Relaxed structures: 6H SiC(0001)B on Pna21 ZnGeN2(100)

8 cells of SiC(0001)B on 2 of ZnGeN2(100), with [11-20] along [010]; the film is strained by +4.4% and −2.7% in the plane and −0.1% along its normal. The learned potential PET-MAD placed the film on the substrate, for up to three pairs of terminations. DFT then relaxed up to 6 Å on each side of the interface, with the rest of the substrate held and the rest of the film rigid, and the same atoms of each slab alone.

The strained slab of 6H SiC(0001)B alone (72 C and 72 Si atoms), relaxed in r2SCAN+rVV10:
144
Lattice="0 6.4198 0 -10.3639 0 0 0 0 34.56" pbc="T T F"
Si -7.014 0.873 6.677
Si -1.832 4.083 6.678
C -5.374 0.873 7.566
C -7.846 2.358 7.553
C -2.664 2.598 7.554
C -0.192 4.083 7.566
C -2.664 5.568 7.554
C -7.846 5.808 7.553
C -0.158 0.873 7.656
C -5.34 4.083 7.656
Si -3.53 0.873 7.928
Si -8.712 4.083 7.929
Si -0.909 2.386 8.244
Si -6.091 2.57 8.244
Si -6.091 5.596 8.244
Si -0.909 5.78 8.244
Si -8.857 0.873 8.267
Si -3.676 4.083 8.267
C -3.49 0.873 9.951
C -8.671 4.083 9.952
C -8.684 0.873 10.126
C -6.098 2.462 10.117
C -0.917 2.494 10.117
C -3.502 4.083 10.126
C -6.099 5.704 10.117
C -0.917 5.673 10.117
Si -6.927 0.873 10.718
Si -1.749 0.873 10.687
Si -9.509 2.493 10.69
Si -4.327 2.463 10.69
Si -6.931 4.083 10.687
Si -1.744 4.083 10.718
Si -9.509 5.673 10.69
Si -4.327 5.703 10.69
C -6.896 0.873 12.594
C -1.714 0.873 12.594
C -9.487 2.478 12.594
C -4.305 2.478 12.594
C -6.896 4.083 12.594
C -1.714 4.083 12.594
C -9.487 5.688 12.594
C -4.305 5.688 12.594
Si -8.658 0.873 13.213
Si -3.475 0.873 13.213
Si -6.066 2.478 13.213
Si -0.885 2.478 13.213
Si -8.658 4.083 13.213
Si -3.475 4.083 13.213
Si -6.066 5.688 13.213
Si -0.885 5.688 13.213
C -8.678 0.875 15.101
C -3.497 0.875 15.101
C -6.087 2.48 15.101
C -0.906 2.48 15.101
C -8.678 4.085 15.101
C -3.497 4.085 15.101
C -6.087 5.69 15.101
C -0.906 5.69 15.101
Si -5.255 0.875 15.722
Si -0.073 0.875 15.722
Si -7.846 2.48 15.722
Si -2.664 2.48 15.722
Si -5.255 4.085 15.722
Si -0.073 4.085 15.722
Si -7.846 5.69 15.722
Si -2.664 5.69 15.722
C -5.272 0.874 17.609
C -0.09 0.874 17.609
C -7.863 2.479 17.609
C -2.681 2.479 17.609
C -5.272 4.084 17.609
C -0.09 4.084 17.609
C -7.863 5.689 17.609
C -2.681 5.689 17.609
Si -7.032 0.875 18.234
Si -1.85 0.875 18.234
Si -9.623 2.479 18.234
Si -4.441 2.479 18.234
Si -7.032 4.084 18.234
Si -1.85 4.084 18.234
Si -9.623 5.689 18.234
Si -4.441 5.689 18.234
C -7.053 0.875 20.127
C -1.871 0.875 20.127
C -9.644 2.479 20.127
C -4.462 2.479 20.127
C -7.053 4.084 20.127
C -1.871 4.084 20.127
C -9.644 5.689 20.127
C -4.462 5.689 20.127
Si -5.292 0.874 20.746
Si -0.11 0.874 20.746
Si -7.883 2.479 20.746
Si -2.701 2.479 20.746
Si -5.292 4.084 20.746
Si -0.11 4.084 20.746
Si -7.883 5.689 20.746
Si -2.701 5.689 20.746
C -5.271 0.873 22.633
C -0.089 0.873 22.633
C -7.862 2.478 22.633
C -2.68 2.478 22.633
C -5.271 4.082 22.633
C -0.089 4.082 22.633
C -7.862 5.687 22.633
C -2.68 5.687 22.633
Si -8.695 0.873 23.256
Si -3.513 0.873 23.256
Si -6.104 2.477 23.256
Si -0.922 2.477 23.256
Si -8.695 4.082 23.256
Si -3.513 4.082 23.256
Si -6.104 5.687 23.256
Si -0.922 5.687 23.256
C -6.077 2.477 25.138
C -0.89 2.478 25.15
C -6.072 5.688 25.15
C -0.895 5.687 25.138
C -8.66 0.87 25.158
C -3.477 0.873 25.159
C -8.659 4.083 25.159
C -3.478 4.08 25.158
Si -9.487 2.477 25.684
Si -4.305 5.687 25.684
Si -1.702 0.848 25.796
Si -6.885 0.896 25.795
Si -4.347 2.476 25.797
Si -6.884 4.057 25.796
Si -1.703 4.106 25.795
Si -9.529 5.686 25.797
C -6.878 0.829 27.655
C -1.696 0.915 27.657
C -9.467 2.476 27.684
C -4.258 2.477 27.655
C -1.696 4.039 27.655
C -6.878 4.125 27.657
C -9.44 5.687 27.655
C -4.285 5.686 27.684
Si -8.611 0.828 27.907
Si -3.43 0.918 27.904
Si -0.925 2.477 27.884
Si -3.429 4.037 27.907
Si -8.611 4.128 27.904
Si -6.107 5.687 27.884

The interface (72 C, 28 Ge, 56 N, 72 Si and 28 Zn atoms), relaxed in r2SCAN+rVV10:
256
Lattice="0 6.4198 0 -10.3639 0 0 0 0 53.76" pbc="T T F"
N -9.808 5.563 6.842
N -4.626 5.563 6.842
N -9.627 2.501 7.097
N -4.445 2.501 7.097
Zn -7.953 5.635 7.131
Zn -2.772 5.635 7.131
Ge -7.895 2.46 7.335
Ge -2.713 2.46 7.335
Zn -10.361 0.76 7.736
Zn -5.179 0.76 7.736
N -7.012 3.975 7.685
N -1.83 3.975 7.685
Ge -10.319 4.108 7.72
Ge -5.137 4.108 7.72
N -7.189 0.903 7.933
N -2.007 0.903 7.933
N -9.819 4.095 9.576
N -4.637 4.095 9.576
Zn -7.794 4.026 9.718
Zn -2.612 4.026 9.718
N -9.63 0.711 9.768
N -4.448 0.711 9.768
Ge -7.783 0.788 9.751
Ge -2.601 0.788 9.751
Ge -10.341 5.604 10.523
Ge -5.159 5.604 10.523
N -7.029 5.7 10.479
N -1.847 5.7 10.479
N -7.209 2.316 10.641
N -2.027 2.316 10.641
Zn -10.355 2.415 10.557
Zn -5.173 2.415 10.557
N -9.803 5.519 12.306
N -4.621 5.519 12.306
Ge -7.773 2.406 12.418
Ge -2.591 2.406 12.418
Zn -7.769 5.623 12.384
Zn -2.587 5.623 12.384
N -9.633 2.501 12.477
N -4.451 2.501 12.477
N -7.042 3.919 13.197
N -1.86 3.919 13.197
Zn -10.36 0.797 13.289
Zn -5.178 0.797 13.289
Ge -5.182 4.014 13.255
Ge 0 4.014 13.255
N -7.212 0.901 13.367
N -2.03 0.901 13.367
N -9.803 4.111 15.026
N -4.621 4.111 15.026
Ge -7.773 0.804 15.138
Ge -2.591 0.804 15.138
Zn -7.769 4.007 15.104
Zn -2.587 4.007 15.104
N -9.633 0.709 15.196
N -4.451 0.709 15.196
N -7.042 5.711 15.916
N -1.86 5.711 15.916
Zn -10.36 2.413 16.009
Zn -5.178 2.413 16.009
Ge -5.182 5.616 15.975
Ge 0 5.616 15.975
N -7.212 2.309 16.087
N -2.03 2.309 16.087
N -9.803 5.519 17.746
N -4.621 5.519 17.746
Zn -7.769 5.623 17.823
Zn -2.587 5.623 17.823
Ge -7.773 2.406 17.858
Ge -2.591 2.406 17.858
N -9.633 2.501 17.916
N -4.451 2.501 17.916
N -7.042 3.919 18.636
N -1.86 3.919 18.636
Zn -10.36 0.797 18.729
Zn -5.178 0.797 18.729
Ge -5.182 4.014 18.694
Ge 0 4.014 18.694
N -7.212 0.901 18.806
N -2.03 0.901 18.806
Ge -2.588 0.732 20.539
N -9.812 4.14 20.489
Zn -7.793 4.056 20.529
N -4.636 4.121 20.52
Zn -2.615 4.153 20.455
Ge -7.79 0.778 20.579
N -9.643 0.686 20.677
N -4.454 0.695 20.735
Zn -5.32 2.399 21.244
N -1.974 2.379 21.16
N -7.032 5.712 21.364
N -1.875 5.718 21.358
N -7.275 2.332 21.459
Zn -10.269 2.43 21.467
Ge -0.058 5.618 21.509
Ge -5.181 5.598 21.582
Ge -2.533 2.486 22.8
Ge -7.817 2.467 23.253
N -9.907 5.535 23.341
Zn -7.879 5.589 23.259
N -9.674 2.517 23.434
N -4.624 5.502 23.413
N -4.228 2.607 23.942
N -7.062 3.943 23.907
N -7.149 0.906 23.962
N -2.092 1.153 24.043
N -1.916 3.785 24.05
Zn -5.09 0.833 24.207
Ge -0.054 4.001 24.33
Zn -2.748 5.682 24.348
Zn -0.08 0.841 24.424
Ge -5.362 4.09 24.442
Si -2.738 2.467 24.983
Si -7.188 0.876 25.635
C -0.074 4.076 26.38
C -5.388 0.866 26.499
C -0.118 0.866 26.525
C -5.296 4.097 26.496
C -2.74 5.681 26.506
C -7.848 2.347 26.612
C -7.847 5.808 26.59
C -2.744 2.479 26.719
Si -8.671 4.079 26.998
Si -0.9 2.45 27.139
Si -0.968 5.704 27.064
Si -3.579 0.803 27.156
Si -6.105 2.512 27.228
Si -3.542 4.147 27.191
Si -6.115 5.655 27.234
Si -8.84 0.862 27.326
C -0.901 2.484 29.046
C -8.675 4.079 28.973
C -0.912 5.671 29.018
C -3.519 0.859 29.055
C -6.072 2.485 29.095
C -3.516 4.088 29.077
C -6.081 5.676 29.098
C -8.703 0.866 29.155
Si -5.255 0.868 29.701
Si -0.105 0.86 29.695
Si -7.86 2.486 29.678
Si -2.675 2.477 29.666
Si -5.253 4.082 29.715
Si -0.073 4.086 29.654
Si -7.862 5.67 29.682
Si -2.667 5.68 29.673
C -5.296 0.869 31.57
C -0.115 0.869 31.57
C -7.888 2.474 31.57
C -2.706 2.474 31.57
C -5.296 4.079 31.57
C -0.115 4.079 31.57
C -7.888 5.684 31.57
C -2.706 5.684 31.57
Si -7.055 0.869 32.191
Si -1.873 0.869 32.191
Si -9.646 2.474 32.191
Si -4.464 2.474 32.191
Si -7.055 4.079 32.191
Si -1.873 4.079 32.191
Si -9.646 5.684 32.191
Si -4.464 5.684 32.191
C -7.072 0.868 34.078
C -1.89 0.868 34.078
C -9.663 2.473 34.078
C -4.481 2.473 34.078
C -7.072 4.078 34.078
C -1.89 4.078 34.078
C -9.663 5.683 34.078
C -4.481 5.683 34.078
Si -8.832 0.869 34.703
Si -3.65 0.869 34.703
Si -6.241 2.474 34.703
Si -1.059 2.474 34.703
Si -8.832 4.079 34.703
Si -3.65 4.079 34.703
Si -6.241 5.683 34.703
Si -1.059 5.683 34.703
C -8.853 0.869 36.596
C -3.671 0.869 36.596
C -6.262 2.474 36.596
C -1.081 2.474 36.596
C -8.853 4.078 36.596
C -3.671 4.078 36.596
C -6.262 5.683 36.596
C -1.081 5.683 36.596
Si -7.092 0.868 37.215
Si -1.91 0.868 37.215
Si -9.683 2.473 37.215
Si -4.501 2.473 37.215
Si -7.092 4.078 37.215
Si -1.91 4.078 37.215
Si -9.683 5.683 37.215
Si -4.501 5.683 37.215
C -7.071 0.867 39.102
C -1.889 0.867 39.102
C -9.662 2.471 39.102
C -4.481 2.471 39.102
C -7.071 4.077 39.102
C -1.889 4.077 39.102
C -9.662 5.681 39.102
C -4.481 5.681 39.102
Si -5.313 0.867 39.725
Si -0.131 0.867 39.725
Si -7.904 2.471 39.725
Si -2.722 2.471 39.725
Si -5.313 4.076 39.725
Si -0.131 4.076 39.725
Si -7.904 5.681 39.725
Si -2.722 5.681 39.725
C -5.295 0.866 41.611
C -0.113 0.866 41.611
C -7.886 2.471 41.611
C -2.704 2.471 41.611
C -5.295 4.076 41.611
C -0.113 4.076 41.611
C -7.886 5.681 41.611
C -2.704 5.681 41.611
Si -8.717 0.866 42.238
Si -3.535 0.866 42.238
Si -6.126 2.471 42.238
Si -0.945 2.471 42.238
Si -8.717 4.076 42.238
Si -3.535 4.076 42.238
Si -6.126 5.681 42.238
Si -0.945 5.681 42.238
C -8.69 0.865 44.122
C -3.504 0.865 44.145
C -6.102 2.473 44.142
C -0.92 2.468 44.142
C -8.685 4.075 44.145
C -3.508 4.075 44.122
C -6.102 5.678 44.142
C -0.92 5.683 44.142
Si -5.273 0.865 44.679
Si -0.091 4.075 44.679
Si -0.093 0.866 44.762
Si -7.86 2.478 44.773
Si -2.678 2.462 44.775
Si -5.275 4.076 44.762
Si -7.86 5.672 44.775
Si -2.678 5.688 44.773
C -5.318 0.864 46.688
C -0.1 0.865 46.653
C -7.916 2.417 46.65
C -2.733 2.518 46.655
C -5.282 4.075 46.653
C -0.136 4.074 46.688
C -2.735 5.627 46.65
C -7.915 5.728 46.655
Si -7.132 0.864 46.919
Si -9.649 2.433 46.936
Si -4.467 2.506 46.931
Si -1.95 4.074 46.919
Si -4.467 5.643 46.936
Si -9.649 5.716 46.931

The strained slab of 6H SiC(0001)B alone (72 C and 72 Si atoms), relaxed in r2SCAN+rVV10:
144
Lattice="0 6.4198 0 -10.3639 0 0 0 0 34.56" pbc="T T F"
Si -7.025 0.872 6.651
Si -1.843 4.082 6.652
C -5.385 0.872 7.539
C -7.852 2.358 7.529
C -2.67 2.596 7.53
C -0.202 4.082 7.539
C -2.67 5.568 7.529
C -7.852 5.806 7.529
C -0.161 0.872 7.624
C -5.343 4.082 7.624
Si -3.542 0.872 7.912
Si -8.724 4.082 7.912
Si -8.863 0.872 8.246
Si -0.915 2.382 8.222
Si -6.097 2.572 8.222
Si -3.681 4.082 8.247
Si -6.097 5.592 8.222
Si -0.915 5.782 8.222
C -3.511 0.872 9.932
C -8.693 4.082 9.932
C -8.693 0.872 10.109
C -6.106 2.466 10.099
C -0.924 2.487 10.099
C -3.511 4.082 10.109
C -6.106 5.697 10.099
C -0.924 5.676 10.099
Si -5.264 0.872 10.656
Si -0.099 0.872 10.69
Si -7.872 2.483 10.659
Si -2.689 2.471 10.659
Si -5.281 4.082 10.69
Si -0.082 4.082 10.657
Si -7.872 5.681 10.659
Si -2.69 5.693 10.659
C -5.308 0.872 12.558
C -0.126 0.872 12.558
C -7.899 2.477 12.558
C -2.717 2.477 12.558
C -5.308 4.082 12.558
C -0.126 4.082 12.558
C -7.899 5.687 12.558
C -2.717 5.687 12.558
Si -7.067 0.872 13.18
Si -1.885 0.872 13.18
Si -9.658 2.477 13.18
Si -4.476 2.477 13.18
Si -7.067 4.082 13.18
Si -1.885 4.082 13.18
Si -9.658 5.687 13.18
Si -4.476 5.687 13.18
C -7.084 0.871 15.066
C -1.902 0.871 15.066
C -9.675 2.476 15.066
C -4.493 2.476 15.066
C -7.084 4.081 15.066
C -1.902 4.081 15.066
C -9.675 5.686 15.066
C -4.493 5.686 15.066
Si -8.844 0.872 15.691
Si -3.662 0.872 15.691
Si -6.253 2.477 15.691
Si -1.071 2.477 15.691
Si -8.844 4.082 15.691
Si -3.662 4.082 15.691
Si -6.253 5.687 15.691
Si -1.071 5.687 15.691
C -8.865 0.872 17.584
C -3.683 0.872 17.584
C -6.274 2.477 17.584
C -1.092 2.477 17.584
C -8.865 4.082 17.584
C -3.683 4.082 17.584
C -6.274 5.687 17.584
C -1.092 5.687 17.584
Si -7.104 0.872 18.203
Si -1.922 0.872 18.203
Si -9.695 2.477 18.203
Si -4.513 2.477 18.203
Si -7.104 4.081 18.203
Si -1.922 4.081 18.203
Si -9.695 5.686 18.203
Si -4.513 5.686 18.203
C -7.083 0.87 20.091
C -1.901 0.87 20.091
C -9.674 2.475 20.091
C -4.492 2.475 20.091
C -7.083 4.08 20.091
C -1.901 4.08 20.091
C -9.674 5.685 20.091
C -4.492 5.685 20.091
Si -5.325 0.87 20.713
Si -0.143 0.87 20.713
Si -7.916 2.475 20.713
Si -2.734 2.475 20.713
Si -5.325 4.08 20.713
Si -0.143 4.08 20.713
Si -7.916 5.685 20.713
Si -2.734 5.685 20.713
C -5.307 0.869 22.599
C -0.125 0.869 22.599
C -7.898 2.474 22.599
C -2.716 2.474 22.599
C -5.307 4.079 22.599
C -0.125 4.079 22.599
C -7.898 5.684 22.599
C -2.716 5.684 22.599
Si -8.729 0.869 23.226
Si -3.547 0.869 23.226
Si -6.138 2.474 23.226
Si -0.956 2.474 23.226
Si -8.729 4.079 23.226
Si -3.547 4.079 23.226
Si -6.138 5.684 23.226
Si -0.956 5.684 23.226
C -8.701 0.868 25.11
C -3.515 0.868 25.133
C -6.113 2.476 25.131
C -0.932 2.471 25.13
C -8.697 4.078 25.133
C -3.52 4.078 25.11
C -6.114 5.681 25.13
C -0.931 5.686 25.131
Si -5.285 0.869 25.667
Si -0.103 4.079 25.667
Si -0.105 0.87 25.75
Si -7.872 2.482 25.762
Si -2.69 2.466 25.763
Si -5.287 4.08 25.75
Si -7.872 5.675 25.763
Si -2.69 5.691 25.762
C -0.112 0.868 27.641
C -7.928 2.421 27.638
C -2.744 2.522 27.643
C -5.293 4.078 27.641
C -2.746 5.63 27.638
C -7.926 5.732 27.643
C -5.329 0.867 27.676
C -0.147 4.077 27.676
Si -7.144 0.868 27.907
Si -9.66 2.436 27.924
Si -4.479 2.509 27.919
Si -1.962 4.077 27.907
Si -4.478 5.646 27.924
Si -9.661 5.719 27.919

The interface (72 C, 28 Ge, 56 N, 72 Si and 28 Zn atoms), relaxed in r2SCAN+rVV10:
256
Lattice="0 6.4198 0 -10.3639 0 0 0 0 56" pbc="T T F"
N -9.808 5.563 7.523
N -4.626 5.563 7.523
N -9.627 2.501 7.779
N -4.445 2.501 7.779
Zn -7.953 5.635 7.813
Zn -2.772 5.635 7.813
Ge -7.895 2.46 8.016
Ge -2.713 2.46 8.016
Zn -10.361 0.76 8.418
Zn -5.179 0.76 8.418
N -7.012 3.975 8.367
N -1.83 3.975 8.367
Ge -10.319 4.108 8.402
Ge -5.137 4.108 8.402
N -7.189 0.903 8.615
N -2.007 0.903 8.615
N -9.819 4.095 10.258
N -4.637 4.095 10.258
N -9.63 0.711 10.449
N -4.448 0.711 10.449
Ge -7.783 0.788 10.432
Ge -2.601 0.788 10.432
Zn -7.794 4.026 10.399
Zn -2.612 4.026 10.399
Zn -10.355 2.415 11.239
Zn -5.173 2.415 11.239
Ge -10.341 5.604 11.205
Ge -5.159 5.604 11.205
N -7.029 5.7 11.161
N -1.847 5.7 11.161
N -7.209 2.316 11.323
N -2.027 2.316 11.323
N -9.803 5.519 12.988
N -4.621 5.519 12.988
Ge -7.773 2.406 13.1
Ge -2.591 2.406 13.1
Zn -7.769 5.623 13.066
Zn -2.587 5.623 13.066
N -9.633 2.501 13.158
N -4.451 2.501 13.158
N -7.042 3.919 13.879
N -1.86 3.919 13.879
Ge -5.182 4.014 13.937
Ge 0 4.014 13.937
Zn -10.36 0.797 13.971
Zn -5.178 0.797 13.971
N -7.212 0.901 14.049
N -2.03 0.901 14.049
N -9.803 4.111 15.708
N -4.621 4.111 15.708
Ge -7.773 0.804 15.82
Ge -2.591 0.804 15.82
Zn -7.769 4.007 15.785
Zn -2.587 4.007 15.785
N -9.633 0.709 15.878
N -4.451 0.709 15.878
N -7.042 5.711 16.598
N -1.86 5.711 16.598
Zn -10.36 2.413 16.691
Zn -5.178 2.413 16.691
Ge -5.182 5.616 16.656
Ge 0 5.616 16.656
N -7.212 2.309 16.768
N -2.03 2.309 16.768
N -9.803 5.519 18.427
N -4.621 5.519 18.427
Ge -7.773 2.406 18.539
Ge -2.591 2.406 18.539
Zn -7.769 5.623 18.505
Zn -2.587 5.623 18.505
N -9.633 2.501 18.598
N -4.451 2.501 18.598
N -7.042 3.919 19.318
N -1.86 3.919 19.318
Zn -10.36 0.797 19.41
Zn -5.178 0.797 19.41
Ge -5.182 4.014 19.376
Ge 0 4.014 19.376
N -7.212 0.901 19.488
N -2.03 0.901 19.488
N -9.79 4.095 21.126
N -4.625 4.114 21.123
Zn -2.594 4.02 21.208
Zn -7.766 4.064 21.225
N -9.623 0.677 21.31
N -4.435 0.689 21.303
Ge -7.77 0.824 21.277
Ge -2.574 0.809 21.275
N -1.841 5.699 22.045
Zn -10.354 2.39 22.077
Zn -5.171 2.402 22.058
Ge -10.341 5.579 22.092
Ge -5.187 5.605 22.076
N -7.05 5.758 22.139
N -7.2 2.366 22.195
N -2.013 2.352 22.209
N -9.777 5.4 23.847
N -4.598 5.436 23.811
N -9.627 2.423 23.938
N -4.432 2.483 23.902
Ge -2.581 2.402 23.986
Ge -7.763 2.507 23.959
Zn -2.569 5.555 23.952
Zn -7.739 5.765 24.166
Zn -5.072 0.741 24.72
Zn -10.252 0.684 24.811
N -1.964 0.858 24.794
Ge -10.33 3.893 24.821
Ge -5.15 3.947 24.774
N -7.093 4.011 24.95
N -7.014 1.21 25.038
N -1.893 3.881 25.039
Si -2.439 0.797 26.47
C -6.985 1.802 26.486
C -4.302 0.634 26.597
C -9.719 3.687 26.64
C -4.502 3.85 26.59
C -9.515 0.348 26.698
Si -7.814 3.47 26.855
Si -2.659 4.041 27.035
Si -5.18 2.109 27.203
Si -7.723 0.306 27.272
Si -0.021 1.924 27.28
Si -5.183 5.507 27.274
Si -0.022 5.33 27.43
C -1.926 5.76 27.421
C -7.628 3.544 28.915
C -2.375 0.12 28.975
C -2.468 3.492 28.965
C -7.657 0.336 29.134
C -10.228 1.946 29.132
C -5.06 1.975 29.074
C -5.075 5.194 29.107
C -10.19 5.133 29.239
Si -4.183 0.325 29.631
Si -1.643 1.869 29.6
Si -6.811 1.949 29.67
Si -9.363 3.533 29.691
Si -4.222 3.558 29.664
Si -6.83 5.142 29.683
Si -9.4 0.336 29.759
Si -1.599 5.044 29.757
C -4.223 0.319 31.547
C -1.671 1.898 31.529
C -9.422 0.321 31.616
C -6.838 1.928 31.565
C -9.405 3.513 31.58
C -4.236 3.529 31.561
C -6.841 5.114 31.571
C -1.652 5.103 31.613
Si -6.001 0.308 32.193
Si -0.819 0.308 32.193
Si -8.592 1.913 32.193
Si -3.41 1.913 32.193
Si -6.001 3.518 32.193
Si -0.819 3.518 32.193
Si -8.592 5.123 32.193
Si -3.41 5.123 32.193
C -6.018 0.307 34.08
C -0.836 0.307 34.08
C -8.609 1.912 34.08
C -3.427 1.912 34.08
C -6.018 3.517 34.08
C -0.836 3.517 34.08
C -8.609 5.122 34.08
C -3.427 5.122 34.08
Si -7.778 0.308 34.705
Si -2.596 0.308 34.705
Si -5.187 1.913 34.705
Si -0.005 1.913 34.705
Si -7.778 3.518 34.705
Si -2.596 3.518 34.705
Si -5.187 5.123 34.705
Si -0.005 5.123 34.705
C -7.799 0.308 36.597
C -2.617 0.308 36.597
C -5.208 1.913 36.597
C -0.026 1.913 36.597
C -7.799 3.518 36.597
C -2.617 3.518 36.597
C -5.208 5.123 36.597
C -0.026 5.123 36.597
Si -6.038 0.308 37.216
Si -0.856 0.308 37.216
Si -8.629 1.913 37.216
Si -3.447 1.913 37.216
Si -6.038 3.517 37.216
Si -0.856 3.517 37.216
Si -8.629 5.122 37.216
Si -3.447 5.122 37.216
C -6.017 0.306 39.104
C -0.835 0.306 39.104
C -8.608 1.911 39.104
C -3.426 1.911 39.104
C -6.017 3.516 39.104
C -0.835 3.516 39.104
C -8.608 5.121 39.104
C -3.426 5.121 39.104
Si -9.441 0.306 39.726
Si -4.259 0.306 39.726
Si -6.85 1.911 39.726
Si -1.668 1.911 39.726
Si -9.441 3.516 39.726
Si -4.259 3.516 39.726
Si -6.85 5.121 39.726
Si -1.668 5.121 39.726
C -9.423 0.305 41.612
C -4.241 0.305 41.612
C -6.832 1.91 41.612
C -1.65 1.91 41.612
C -9.423 3.515 41.612
C -4.241 3.515 41.612
C -6.832 5.12 41.612
C -1.65 5.12 41.612
Si -7.663 0.305 42.239
Si -2.481 0.305 42.239
Si -10.254 1.91 42.239
Si -5.072 1.91 42.239
Si -7.663 3.515 42.239
Si -2.481 3.515 42.239
Si -10.254 5.12 42.239
Si -5.072 5.12 42.239
C -7.637 0.305 44.116
C -2.474 0.306 44.15
C -10.218 1.927 44.149
C -5.036 1.893 44.148
C -7.656 3.515 44.15
C -2.455 3.515 44.116
C -10.218 5.103 44.148
C -5.036 5.137 44.149
Si -9.398 0.305 44.696
Si -6.811 1.903 44.697
Si -1.63 1.918 44.696
Si -4.216 3.515 44.696
Si -6.812 5.128 44.696
Si -1.629 5.113 44.697
Si -4.214 0.307 44.887
Si -9.396 3.517 44.887
C -9.463 0.305 46.566
C -6.83 1.931 46.573
C -1.649 1.892 46.571
C -4.282 3.515 46.566
C -6.831 5.102 46.571
C -1.649 5.141 46.573
Si -0.851 0.307 46.82
Si -6.033 3.517 46.82
C -4.25 0.305 47.039
C -9.432 3.515 47.039
Si -6.169 0.306 47.382
Si -8.491 1.708 47.408
Si -3.308 2.111 47.406
Si -0.987 3.516 47.382
Si -3.309 4.917 47.408
Si -8.49 5.32 47.406
C -7.711 0.301 48.502
C -2.529 3.511 48.502

The strained slab of 6H SiC(0001)B alone (72 C and 72 Si atoms), relaxed in r2SCAN+rVV10:
144
Lattice="0 6.4198 0 -10.3639 0 0 0 0 35.84" pbc="T T F"
C -6.778 1.908 6.948
C -9.454 0.279 6.997
C -4.269 0.329 7
C -9.452 3.538 6.998
C -4.266 3.487 7
C -1.592 5.119 6.966
Si -2.586 0.056 7.511
Si -7.782 0.57 7.518
Si -10.057 1.909 7.503
Si -5.062 1.909 7.527
Si -7.78 3.248 7.519
Si -2.585 3.762 7.511
Si -10.239 5.118 7.53
Si -4.85 5.117 7.512
C -7.612 0.291 9.397
C -2.429 0.32 9.4
C -10.233 1.909 9.409
C -7.613 3.528 9.398
C -2.43 3.498 9.401
C -5.051 5.119 9.406
C -5.023 1.908 9.453
C -10.204 5.12 9.452
Si -9.393 0.288 10.008
Si -4.21 0.321 10.007
Si -6.771 1.909 10.011
Si -1.615 1.909 10.008
Si -9.395 3.531 10.008
Si -4.211 3.496 10.007
Si -6.798 5.119 10.004
Si -1.589 5.118 10.008
C -9.413 0.311 11.906
C -4.231 0.298 11.906
C -6.831 1.909 11.907
C -1.645 1.909 11.901
C -9.413 3.508 11.906
C -4.231 3.52 11.906
C -6.828 5.119 11.898
C -1.649 5.119 11.904
Si -5.996 0.304 12.517
Si -0.814 0.304 12.517
Si -8.587 1.909 12.517
Si -3.405 1.909 12.517
Si -5.996 3.514 12.517
Si -0.814 3.514 12.517
Si -8.587 5.119 12.517
Si -3.405 5.119 12.517
C -6.012 0.303 14.404
C -0.83 0.303 14.404
C -8.603 1.908 14.404
C -3.421 1.908 14.404
C -6.012 3.513 14.404
C -0.83 3.513 14.404
C -8.603 5.118 14.404
C -3.421 5.118 14.404
Si -7.773 0.304 15.029
Si -2.591 0.304 15.029
Si -5.182 1.909 15.029
Si 0 1.909 15.029
Si -7.773 3.514 15.029
Si -2.591 3.514 15.029
Si -5.182 5.119 15.029
Si 0 5.119 15.029
C -7.794 0.304 16.922
C -2.612 0.304 16.922
C -5.203 1.909 16.922
C -0.021 1.909 16.922
C -7.794 3.514 16.922
C -2.612 3.514 16.922
C -5.203 5.119 16.922
C -0.021 5.119 16.922
Si -6.033 0.304 17.541
Si -0.851 0.304 17.541
Si -8.624 1.909 17.541
Si -3.442 1.909 17.541
Si -6.033 3.514 17.541
Si -0.851 3.514 17.541
Si -8.624 5.119 17.541
Si -3.442 5.119 17.541
C -6.012 0.302 19.428
C -0.83 0.302 19.428
C -8.603 1.907 19.428
C -3.421 1.907 19.428
C -6.012 3.512 19.428
C -0.83 3.512 19.428
C -8.603 5.117 19.428
C -3.421 5.117 19.428
Si -9.435 0.302 20.051
Si -4.253 0.302 20.051
Si -6.845 1.907 20.051
Si -1.663 1.907 20.051
Si -9.435 3.512 20.051
Si -4.253 3.512 20.051
Si -6.845 5.117 20.051
Si -1.663 5.117 20.051
C -9.418 0.301 21.937
C -4.236 0.301 21.937
C -6.827 1.906 21.937
C -1.645 1.906 21.937
C -9.418 3.511 21.937
C -4.236 3.511 21.937
C -6.827 5.116 21.937
C -1.645 5.116 21.937
Si -7.658 0.301 22.564
Si -2.476 0.301 22.564
Si -10.249 1.906 22.564
Si -5.067 1.906 22.564
Si -7.658 3.511 22.564
Si -2.476 3.511 22.564
Si -10.249 5.116 22.564
Si -5.067 5.116 22.564
C -7.632 0.301 24.441
C -2.45 3.511 24.441
C -2.469 0.302 24.474
C -10.213 1.923 24.473
C -5.03 1.889 24.472
C -7.651 3.512 24.474
C -10.212 5.099 24.472
C -5.031 5.133 24.473
Si -9.392 0.301 25.02
Si -6.805 1.899 25.021
Si -1.624 1.915 25.02
Si -4.21 3.511 25.02
Si -6.806 5.124 25.02
Si -1.623 5.109 25.021
Si -4.209 0.303 25.212
Si -9.391 3.513 25.212
C -9.458 0.301 26.89
C -6.825 1.927 26.897
C -1.643 1.888 26.895
C -4.276 3.511 26.89
C -6.825 5.098 26.895
C -1.643 5.137 26.897
Si -0.845 0.303 27.144
Si -6.027 3.513 27.144
C -4.245 0.301 27.363
C -9.427 3.511 27.363
Si -6.164 0.302 27.707
Si -8.485 1.704 27.733
Si -3.303 2.107 27.731
Si -0.982 3.512 27.707
Si -3.303 4.913 27.733
Si -8.485 5.317 27.731
C -7.706 0.297 28.826
C -2.524 3.507 28.826
